Relaxed structures: I41md TaAs(101) on Cmcm ZrTe5(010)

8 cells of TaAs(101) on 3 of ZrTe5(010), with [10-1] along [100]; the film is strained by −0.5% and −1.0% in the plane and +0.7% along its normal. The learned potential PET-MAD placed the film on the substrate, for up to three pairs of terminations. DFT then relaxed up to 6 Å on each side of the interface, with the rest of the substrate held and the rest of the film rigid, and the same atoms of each slab alone.

The interface (64 As, 64 Ta, 60 Te and 12 Zr atoms), relaxed in r2SCAN+rVV10:
200
Lattice="12.0477 0 0 0 13.6843 0 0 0 40.32" pbc="T T F"
Te 2.003 2.036 6.594
Te 6.019 2.036 6.594
Te 10.035 2.036 6.594
Te 2 4.793 6.585
Te 6.016 4.793 6.585
Te 10.032 4.793 6.585
Te 4.014 10.272 7.991
Te 8.03 10.272 7.991
Te 12.045 10.272 7.991
Zr 4.009 3.423 8.283
Zr 8.025 3.423 8.283
Zr 12.041 3.423 8.283
Te 2.003 7.713 8.679
Te 6.019 7.713 8.679
Te 10.035 7.713 8.679
Te 2.001 12.814 8.682
Te 6.017 12.814 8.682
Te 10.033 12.814 8.682
Te 4.013 0.89 9.86
Te 8.029 0.89 9.86
Te 12.045 0.89 9.86
Te 4.011 5.956 9.855
Te 8.026 5.956 9.855
Te 12.042 5.956 9.855
Zr 2.009 10.264 10.221
Zr 6.025 10.264 10.221
Zr 10.041 10.264 10.221
Te 2.003 3.431 10.507
Te 6.019 3.431 10.507
Te 10.035 3.431 10.507
Te 0 8.884 11.911
Te 4.016 8.884 11.911
Te 8.032 8.884 11.911
Te 0 11.642 11.911
Te 4.016 11.642 11.911
Te 8.032 11.642 11.911
Te 0 2.042 13.964
Te 4.016 2.042 13.964
Te 8.032 2.042 13.964
Te 0 4.8 13.964
Te 4.016 4.8 13.964
Te 8.032 4.8 13.964
Zr 6.022 3.362 15.526
Te 5.896 10.202 15.488
Zr 10.03 3.463 15.601
Zr 2.02 3.391 15.694
Te 8.178 7.663 15.86
Te 8.026 12.733 15.914
Te 10.51 10.414 16.14
Te 4.021 7.704 16.213
Te 3.856 12.546 16.443
Te 0.054 7.691 16.472
Te 0.042 12.975 16.769
Te 6.027 0.847 17.012
Te 5.98 5.767 17.045
Te 9.955 1.082 17.225
Te 1.827 10.21 17.163
Te 9.973 5.904 17.31
Te 1.971 5.808 17.386
Zr 8.077 10.14 17.405
Te 2.163 1.061 17.592
Te 7.971 3.454 17.834
Te 4.149 3.46 17.912
Te 11.989 3.458 17.889
Zr 4.538 10.002 18.15
Te 6.615 8.256 18.972
Te 6.63 11.951 18.993
Zr 11.791 11.218 19.179
Te 3.421 7.771 20.243
Te 9.595 9.515 20.239
Te 3.485 11.668 20.342
Te 9.596 13.23 20.333
As 0.718 9.675 21.207
As 0.697 13.073 21.188
As 6.719 1.19 21.309
As 0.727 2.824 21.338
As 6.712 4.521 21.327
As 0.634 6.136 21.297
As 6.763 11.355 21.504
As 6.751 7.9 21.597
Ta 4.863 9.648 21.885
Ta 4.88 6.155 22.036
Ta 10.951 11.371 22.047
Ta 10.986 1.174 22.09
Ta 4.876 2.82 22.096
Ta 10.877 4.461 22.119
Ta 11.028 7.888 22.083
Ta 4.981 13.206 22.106
Ta 2.111 1.117 22.713
Ta 2.099 4.513 22.734
Ta 2.041 7.923 22.69
Ta 2.062 11.367 22.721
Ta 8.135 2.846 22.752
Ta 8.148 6.128 22.773
Ta 8.209 9.658 22.756
Ta 8.143 13.129 22.752
As 4.398 7.955 23.845
As 4.419 11.351 23.846
As 4.388 1.13 23.928
As 10.432 2.801 23.948
As 4.408 4.532 23.913
As 10.452 6.207 23.913
As 10.502 9.645 23.902
As 10.472 13.089 23.906
As 7.673 1.113 24.689
As 1.66 2.808 24.669
As 7.673 4.51 24.714
As 1.659 6.229 24.665
As 7.698 7.939 24.673
As 1.655 9.645 24.652
As 7.692 11.37 24.673
As 1.662 13.079 24.654
Ta 11.854 1.1 25.283
Ta 5.806 2.816 25.276
Ta 11.849 4.515 25.28
Ta 5.816 6.244 25.262
Ta 11.845 7.928 25.272
Ta 5.814 9.651 25.256
Ta 11.857 11.37 25.279
Ta 5.806 13.072 25.262
Ta 3.03 1.099 26.094
Ta 9.055 2.808 26.107
Ta 3.033 4.523 26.087
Ta 9.066 6.231 26.091
Ta 3.041 7.945 26.069
Ta 9.073 9.653 26.072
Ta 3.045 11.358 26.063
Ta 9.066 13.079 26.083
As 5.392 1.099 27.202
As 11.416 2.809 27.202
As 5.392 4.52 27.202
As 11.416 6.23 27.202
As 5.392 7.941 27.202
As 11.416 9.651 27.202
As 5.392 11.362 27.202
As 11.416 13.072 27.202
As 8.643 1.101 28.02
As 2.619 2.811 28.02
As 8.643 4.522 28.02
As 2.619 6.232 28.02
As 8.643 7.943 28.02
As 2.619 9.653 28.02
As 8.643 11.364 28.02
As 2.619 13.075 28.02
Ta 0.758 1.101 28.569
Ta 6.782 2.811 28.569
Ta 0.758 4.522 28.569
Ta 6.782 6.232 28.569
Ta 0.758 7.943 28.569
Ta 6.782 9.654 28.569
Ta 0.758 11.364 28.569
Ta 6.782 13.075 28.569
Ta 4.002 1.101 29.413
Ta 10.026 2.811 29.413
Ta 4.002 4.522 29.413
Ta 10.026 6.232 29.413
Ta 4.002 7.943 29.413
Ta 10.026 9.653 29.413
Ta 4.002 11.364 29.413
Ta 10.026 13.074 29.413
As 6.377 1.1 30.456
As 0.353 2.811 30.456
As 6.377 4.521 30.456
As 0.353 6.232 30.456
As 6.377 7.943 30.456
As 0.353 9.653 30.456
As 6.377 11.364 30.456
As 0.353 13.074 30.456
As 9.615 1.1 31.409
As 3.591 2.81 31.409
As 9.615 4.521 31.409
As 3.591 6.231 31.409
As 9.615 7.942 31.409
As 3.591 9.652 31.409
As 9.615 11.363 31.409
As 3.591 13.073 31.409
Ta 1.654 1.099 31.947
Ta 7.678 2.81 31.947
Ta 1.654 4.52 31.947
Ta 7.678 6.231 31.947
Ta 1.654 7.941 31.947
Ta 7.678 9.652 31.947
Ta 1.654 11.363 31.947
Ta 7.678 13.073 31.947
Ta 5.173 1.101 32.613
Ta 11.197 2.812 32.613
Ta 5.173 4.522 32.613
Ta 11.197 6.233 32.613
Ta 5.173 7.944 32.613
Ta 11.197 9.654 32.613
Ta 5.173 11.365 32.613
Ta 11.197 13.075 32.613
As 7.277 1.093 33.924
As 1.253 2.803 33.924
As 7.277 4.514 33.924
As 1.253 6.224 33.924
As 7.277 7.935 33.924
As 1.253 9.645 33.924
As 7.277 11.356 33.924
As 1.253 13.066 33.924

The strained slab of I41md TaAs(101) alone (64 As and 64 Ta atoms), relaxed in r2SCAN+rVV10:
128
Lattice="12.0477 0 0 0 13.6843 0 0 0 25.92" pbc="T T F"
As 6.644 0.977 6.687
As 0.62 2.69 6.687
As 6.643 4.4 6.688
As 0.618 6.11 6.689
As 6.642 7.82 6.689
As 0.619 9.53 6.689
As 6.643 11.24 6.688
As 0.62 12.95 6.687
Ta 10.878 0.978 7.422
Ta 4.853 2.689 7.422
Ta 10.874 4.399 7.422
Ta 4.849 6.109 7.422
Ta 10.873 7.82 7.422
Ta 4.85 9.53 7.422
Ta 10.875 11.24 7.422
Ta 4.852 12.951 7.422
Ta 2.011 0.978 8.076
Ta 8.036 2.689 8.076
Ta 2.013 4.4 8.076
Ta 8.037 6.11 8.075
Ta 2.013 7.819 8.076
Ta 8.037 9.53 8.076
Ta 2.013 11.24 8.076
Ta 8.036 12.95 8.076
As 4.337 0.977 9.229
As 10.361 2.688 9.229
As 4.338 4.398 9.23
As 10.362 6.109 9.23
As 4.338 7.82 9.23
As 10.362 9.53 9.23
As 4.338 11.241 9.23
As 10.361 12.951 9.229
As 7.611 0.978 10.014
As 1.587 2.689 10.014
As 7.611 4.399 10.015
As 1.587 6.109 10.015
As 7.611 7.82 10.015
As 1.587 9.53 10.015
As 7.611 11.241 10.015
As 1.587 12.951 10.014
Ta 11.764 0.978 10.596
Ta 5.74 2.688 10.596
Ta 11.764 4.399 10.596
Ta 5.74 6.109 10.596
Ta 11.764 7.82 10.596
Ta 5.74 9.53 10.596
Ta 11.764 11.241 10.596
Ta 5.741 12.951 10.596
Ta 2.973 0.978 11.418
Ta 8.997 2.689 11.418
Ta 2.973 4.399 11.419
Ta 8.997 6.11 11.419
Ta 2.973 7.82 11.419
Ta 8.997 9.531 11.419
Ta 2.973 11.241 11.419
Ta 8.997 12.952 11.418
As 5.323 0.977 12.538
As 11.347 2.687 12.538
As 5.323 4.398 12.538
As 11.347 6.108 12.538
As 5.323 7.819 12.538
As 11.347 9.529 12.538
As 5.323 11.24 12.538
As 11.347 12.95 12.538
As 8.574 0.979 13.356
As 2.55 2.689 13.356
As 8.574 4.4 13.356
As 2.55 6.11 13.356
As 8.574 7.821 13.356
As 2.55 9.531 13.356
As 8.574 11.242 13.356
As 2.55 12.952 13.356
Ta 0.69 0.979 13.905
Ta 6.714 2.689 13.905
Ta 0.69 4.4 13.905
Ta 6.714 6.11 13.905
Ta 0.69 7.821 13.905
Ta 6.714 9.531 13.905
Ta 0.69 11.242 13.905
Ta 6.714 12.952 13.905
Ta 3.933 0.978 14.749
Ta 9.957 2.689 14.749
Ta 3.933 4.399 14.749
Ta 9.957 6.11 14.749
Ta 3.933 7.821 14.749
Ta 9.957 9.531 14.749
Ta 3.933 11.242 14.749
Ta 9.957 12.952 14.749
As 6.308 0.978 15.792
As 0.285 2.689 15.792
As 6.308 4.399 15.792
As 0.285 6.11 15.792
As 6.308 7.82 15.792
As 0.285 9.531 15.792
As 6.308 11.242 15.792
As 0.285 12.952 15.792
As 9.546 0.978 16.745
As 3.523 2.688 16.745
As 9.546 4.399 16.745
As 3.523 6.109 16.745
As 9.546 7.82 16.745
As 3.523 9.53 16.745
As 9.546 11.241 16.745
As 3.523 12.951 16.745
Ta 1.586 0.977 17.284
Ta 7.609 2.688 17.284
Ta 1.586 4.398 17.284
Ta 7.609 6.109 17.284
Ta 1.586 7.819 17.284
Ta 7.609 9.53 17.284
Ta 1.586 11.24 17.284
Ta 7.609 12.951 17.284
Ta 5.104 0.979 17.95
Ta 11.128 2.69 17.95
Ta 5.104 4.4 17.95
Ta 11.128 6.111 17.95
Ta 5.104 7.821 17.95
Ta 11.128 9.532 17.95
Ta 5.104 11.242 17.95
Ta 11.128 12.953 17.95
As 7.208 0.971 19.261
As 1.184 2.681 19.261
As 7.208 4.391 19.261
As 1.184 6.102 19.261
As 7.208 7.813 19.261
As 1.184 9.523 19.261
As 7.208 11.234 19.261
As 1.184 12.944 19.261

The interface (64 As, 64 Ta, 60 Te and 12 Zr atoms), relaxed in r2SCAN+rVV10:
200
Lattice="12.0477 0 0 0 13.6843 0 0 0 40.32" pbc="T T F"
Te 2.003 2.036 6.762
Te 6.019 2.036 6.762
Te 10.035 2.036 6.762
Te 2 4.793 6.753
Te 6.016 4.793 6.753
Te 10.032 4.793 6.753
Te 4.014 10.272 8.159
Te 8.03 10.272 8.159
Te 12.045 10.272 8.159
Zr 4.009 3.423 8.451
Zr 8.025 3.423 8.451
Zr 12.041 3.423 8.451
Te 2.003 7.713 8.847
Te 6.019 7.713 8.847
Te 10.035 7.713 8.847
Te 2.001 12.814 8.85
Te 6.017 12.814 8.85
Te 10.033 12.814 8.85
Te 4.013 0.89 10.028
Te 8.029 0.89 10.028
Te 12.045 0.89 10.028
Te 4.011 5.956 10.023
Te 8.026 5.956 10.023
Te 12.042 5.956 10.023
Zr 2.009 10.264 10.389
Zr 6.025 10.264 10.389
Zr 10.041 10.264 10.389
Te 2.003 3.431 10.675
Te 6.019 3.431 10.675
Te 10.035 3.431 10.675
Te 0 8.884 12.079
Te 4.016 8.884 12.079
Te 8.032 8.884 12.079
Te 0 11.642 12.079
Te 4.016 11.642 12.079
Te 8.032 11.642 12.079
Te 0 2.042 14.132
Te 4.016 2.042 14.132
Te 8.032 2.042 14.132
Te 0 4.8 14.132
Te 4.016 4.8 14.132
Te 8.032 4.8 14.132
Te 2.01 10.266 15.589
Te 5.975 10.252 15.618
Te 10.044 10.267 15.57
Zr 2.005 3.423 15.734
Zr 6.02 3.422 15.819
Zr 10.043 3.423 15.82
Te 4.009 7.725 16.241
Te 12.035 7.715 16.209
Te 4.013 12.801 16.229
Te 8.02 12.798 16.236
Te 12.038 12.816 16.2
Te 8.029 7.729 16.254
Te 2.01 1.004 17.317
Te 2.005 5.841 17.328
Te 6.015 0.915 17.426
Te 10.04 0.912 17.417
Te 6.017 5.929 17.43
Te 10.048 5.928 17.431
Zr 0.028 10.269 17.799
Zr 8.029 10.269 17.774
Zr 3.933 10.267 17.862
Te 0.012 3.409 18.063
Te 3.998 3.427 18.058
Te 8.026 3.421 18.055
Te 1.945 8.519 19.278
Te 1.946 12.023 19.271
Te 10.058 8.898 19.42
Te 5.986 11.676 19.443
Te 10.058 11.664 19.394
Te 5.99 8.876 19.461
As 8.021 0.107 21.735
As 2.026 1.776 21.724
As 2.027 5.184 21.726
As 8.017 6.846 21.741
As 8.05 3.479 21.766
As 2.089 8.674 21.874
As 8.004 10.324 21.878
As 2.086 11.968 21.873
As 11.351 3.481 22.449
As 11.358 0.073 22.455
As 5.323 1.764 22.455
As 5.322 5.2 22.456
As 11.359 6.888 22.462
As 5.324 8.613 22.593
As 11.351 10.324 22.56
As 5.322 12.033 22.589
Ta 9.481 1.76 23.133
Ta 9.482 5.2 23.136
Ta 9.465 8.609 23.137
Ta 9.465 12.036 23.14
Ta 3.452 0.11 23.152
Ta 3.439 3.481 23.15
Ta 3.452 6.85 23.158
Ta 3.507 10.323 23.237
Ta 6.708 0.061 23.899
Ta 0.674 1.782 23.884
Ta 6.693 3.482 23.879
Ta 0.675 5.181 23.887
Ta 6.708 6.901 23.904
Ta 0.621 8.582 23.945
Ta 0.62 12.066 23.944
Ta 6.686 10.326 23.979
As 9.037 0.059 25.069
As 2.999 1.788 25.073
As 9.025 3.48 25.064
As 2.999 5.173 25.075
As 9.037 6.904 25.07
As 2.986 8.577 25.082
As 9.045 10.323 25.076
As 2.986 12.07 25.081
As 0.237 0.082 25.889
As 6.27 1.775 25.869
As 0.24 3.482 25.875
As 6.269 5.189 25.871
As 0.237 6.883 25.89
As 6.26 8.602 25.907
As 0.239 10.325 25.886
As 6.261 12.048 25.907
Ta 4.403 0.073 26.463
Ta 10.423 1.775 26.465
Ta 4.413 3.479 26.463
Ta 10.423 5.184 26.465
Ta 4.403 6.887 26.464
Ta 10.438 8.609 26.464
Ta 4.386 10.323 26.454
Ta 10.438 12.036 26.464
Ta 7.652 0.065 27.284
Ta 1.629 1.775 27.284
Ta 7.652 3.486 27.284
Ta 1.629 5.196 27.284
Ta 7.652 6.907 27.284
Ta 1.629 8.617 27.284
Ta 7.652 10.328 27.284
Ta 1.629 12.039 27.284
As 10.004 0.053 28.395
As 3.98 1.764 28.395
As 10.004 3.474 28.395
As 3.98 5.185 28.395
As 10.004 6.895 28.395
As 3.98 8.606 28.395
As 10.004 10.316 28.395
As 3.98 12.027 28.395
As 1.29 0.059 29.226
As 7.314 1.77 29.226
As 1.29 3.48 29.226
As 7.314 5.191 29.226
As 1.29 6.901 29.226
As 7.314 8.612 29.226
As 1.29 10.322 29.226
As 7.314 12.033 29.226
Ta 5.418 0.057 29.703
Ta 11.442 1.768 29.703
Ta 5.418 3.478 29.703
Ta 11.442 5.189 29.703
Ta 5.418 6.899 29.703
Ta 11.442 8.61 29.703
Ta 5.418 10.32 29.703
Ta 11.442 12.031 29.703
Ta 8.654 0.058 30.665
Ta 2.63 1.768 30.665
Ta 8.654 3.479 30.665
Ta 2.63 5.19 30.665
Ta 8.654 6.9 30.665
Ta 2.63 8.611 30.665
Ta 8.654 10.321 30.665
Ta 2.63 12.032 30.665
As 11.083 0.058 31.539
As 5.059 1.768 31.539
As 11.083 3.479 31.539
As 5.059 5.189 31.539
As 11.083 6.9 31.539
As 5.059 8.61 31.539
As 11.083 10.321 31.539
As 5.059 12.031 31.539
As 2.241 0.058 32.741
As 8.265 1.769 32.741
As 2.241 3.479 32.741
As 8.265 5.19 32.741
As 2.241 6.9 32.741
As 8.265 8.611 32.741
As 2.241 10.321 32.741
As 8.265 12.032 32.741
Ta 6.21 0.058 33.07
Ta 0.186 1.768 33.07
Ta 6.21 3.479 33.07
Ta 0.186 5.19 33.07
Ta 6.21 6.9 33.07
Ta 0.186 8.611 33.07
Ta 6.21 10.321 33.07
Ta 0.186 12.032 33.07
Ta 10.065 0.063 33.738
Ta 4.041 1.773 33.738
Ta 10.065 3.484 33.738
Ta 4.041 5.194 33.738
Ta 10.065 6.905 33.738
Ta 4.041 8.615 33.738
Ta 10.065 10.326 33.738
Ta 4.041 12.036 33.738

The strained slab of I41md TaAs(101) alone (64 As and 64 Ta atoms), relaxed in r2SCAN+rVV10:
128
Lattice="12.0477 0 0 0 13.6843 0 0 0 25.6" pbc="T T F"
As 7.99 0.08 6.829
As 1.967 1.791 6.829
As 7.99 3.502 6.829
As 1.967 5.212 6.829
As 7.99 6.923 6.829
As 1.967 8.633 6.829
As 7.99 10.344 6.829
As 1.967 12.054 6.829
As 11.312 0.081 7.556
As 5.288 1.791 7.556
As 11.312 3.502 7.556
As 5.288 5.212 7.556
As 11.312 6.923 7.556
As 5.288 8.633 7.556
As 11.312 10.344 7.556
As 5.288 12.055 7.556
Ta 3.414 0.08 8.225
Ta 9.438 1.791 8.225
Ta 3.414 3.502 8.225
Ta 9.438 5.212 8.225
Ta 3.414 6.923 8.225
Ta 9.438 8.633 8.225
Ta 3.415 10.344 8.225
Ta 9.438 12.054 8.225
Ta 6.667 0.081 8.972
Ta 0.644 1.792 8.972
Ta 6.667 3.502 8.972
Ta 0.644 5.213 8.972
Ta 6.667 6.923 8.972
Ta 0.644 8.634 8.972
Ta 6.667 10.344 8.972
Ta 0.644 12.055 8.972
As 8.997 0.081 10.148
As 2.973 1.791 10.148
As 8.997 3.502 10.148
As 2.973 5.212 10.148
As 8.997 6.923 10.148
As 2.973 8.633 10.148
As 8.997 10.344 10.148
As 2.973 12.054 10.148
As 0.211 0.082 10.953
As 6.234 1.792 10.953
As 0.211 3.503 10.953
As 6.234 5.213 10.953
As 0.211 6.924 10.953
As 6.234 8.634 10.953
As 0.211 10.345 10.953
As 6.234 12.055 10.953
Ta 4.376 0.079 11.543
Ta 10.4 1.79 11.543
Ta 4.376 3.5 11.543
Ta 10.4 5.211 11.543
Ta 4.376 6.921 11.543
Ta 10.4 8.632 11.543
Ta 4.376 10.342 11.543
Ta 10.4 12.053 11.543
Ta 7.615 0.085 12.361
Ta 1.591 1.795 12.361
Ta 7.615 3.506 12.361
Ta 1.591 5.216 12.361
Ta 7.615 6.927 12.361
Ta 1.591 8.637 12.361
Ta 7.615 10.348 12.361
Ta 1.591 12.059 12.361
As 9.966 0.073 13.471
As 3.943 1.784 13.471
As 9.966 3.495 13.471
As 3.943 5.205 13.471
As 9.966 6.915 13.471
As 3.943 8.626 13.471
As 9.966 10.337 13.471
As 3.943 12.047 13.471
As 1.253 0.079 14.302
As 7.277 1.79 14.302
As 1.253 3.5 14.302
As 7.277 5.211 14.302
As 1.253 6.921 14.302
As 7.277 8.632 14.302
As 1.253 10.342 14.302
As 7.277 12.053 14.302
Ta 5.38 0.077 14.779
Ta 11.404 1.788 14.779
Ta 5.38 3.498 14.779
Ta 11.404 5.209 14.779
Ta 5.38 6.92 14.779
Ta 11.404 8.63 14.779
Ta 5.38 10.341 14.779
Ta 11.404 12.051 14.779
Ta 8.616 0.078 15.742
Ta 2.592 1.789 15.742
Ta 8.616 3.499 15.742
Ta 2.592 5.21 15.742
Ta 8.616 6.92 15.742
Ta 2.592 8.631 15.742
Ta 8.616 10.341 15.742
Ta 2.592 12.052 15.742
As 11.045 0.078 16.615
As 5.021 1.788 16.615
As 11.045 3.499 16.615
As 5.021 5.21 16.615
As 11.045 6.92 16.615
As 5.021 8.63 16.615
As 11.045 10.341 16.615
As 5.021 12.052 16.615
As 2.203 0.078 17.817
As 8.227 1.789 17.817
As 2.203 3.499 17.817
As 8.227 5.21 17.817
As 2.203 6.92 17.817
As 8.227 8.631 17.817
As 2.203 10.341 17.817
As 8.227 12.052 17.817
Ta 6.173 0.078 18.147
Ta 0.149 1.789 18.147
Ta 6.173 3.499 18.147
Ta 0.149 5.21 18.147
Ta 6.173 6.92 18.147
Ta 0.149 8.631 18.147
Ta 6.173 10.341 18.147
Ta 0.149 12.052 18.147
Ta 10.027 0.083 18.814
Ta 4.003 1.793 18.814
Ta 10.027 3.504 18.814
Ta 4.003 5.214 18.814
Ta 10.027 6.925 18.814
Ta 4.003 8.635 18.814
Ta 10.027 10.346 18.814
Ta 4.003 12.056 18.814
